Relaxed surfaces of WRe2N3 (P4/mmm)

Miller indices refer to the conventional cell with roughly a = 4.0 Å, c = 4.0 Å. A slab's termination, or an adsorbate's site, needn't be the most stable one. Unless it was free, the lattice is the bulk crystal's, which may come from another functional.

A (100) slab with N2Re beyond the crystal's formula (N11Re7W3), relaxed in r2SCAN:
21
Lattice="4.0603 0 0 0 4.049 0 0 0 26.9209" pbc="T T F"
N 2.03 0 7.344
N 0 2.025 7.376
Re 2.03 2.025 7.442
W 2.03 0 9.308
Re 0 2.025 9.321
N 0 0 9.404
N 2.03 0 11.434
N 0 2.025 11.439
Re 2.03 2.025 11.443
N 0 0 13.46
W 2.03 0 13.46
Re 0 2.025 13.46
N 2.03 0 15.486
N 0 2.025 15.482
Re 2.03 2.025 15.478
N 0 0 17.517
W 2.03 0 17.613
Re 0 2.025 17.6
N 0 2.025 19.545
Re 2.03 2.025 19.479
N 2.03 0 19.577

A (100) slab with N2 beyond the crystal's formula (N20Re12W6), relaxed in r2SCAN:
38
Lattice="5.7342 0 0 -0.016 5.7341 0 0 0 26.9209" pbc="T T F"
N 2.905 3.561 6.658
N 5.673 5.04 6.658
W 1.422 4.301 7.545
Re 4.289 4.301 7.586
Re 2.855 0.183 9.325
N 1.43 1.434 9.342
Re 0.005 2.684 9.325
N 4.297 1.434 9.357
N 1.422 4.301 9.434
N 4.289 4.301 9.461
N 0.002 0.007 11.435
W 4.297 1.434 11.449
N 2.857 2.86 11.435
W 1.422 4.301 11.384
Re 4.289 4.301 11.408
Re 1.43 1.434 11.456
Re 2.867 0 13.46
N 1.43 1.434 13.457
N 4.297 1.434 13.467
Re -0.008 2.867 13.46
N 1.422 4.301 13.454
N 4.289 4.301 13.464
Re 1.43 1.434 15.513
W 4.297 1.434 15.537
N 2.861 2.874 15.486
W 1.422 4.301 15.472
Re 4.289 4.301 15.465
N 5.716 5.727 15.486
N 1.43 1.434 17.46
N 4.297 1.434 17.487
Re 5.714 3.051 17.596
N 1.422 4.301 17.564
N 4.289 4.301 17.579
Re 2.864 5.551 17.596
Re 1.43 1.434 19.334
W 4.297 1.434 19.376
N 0.046 0.694 20.262
N 2.813 2.173 20.262
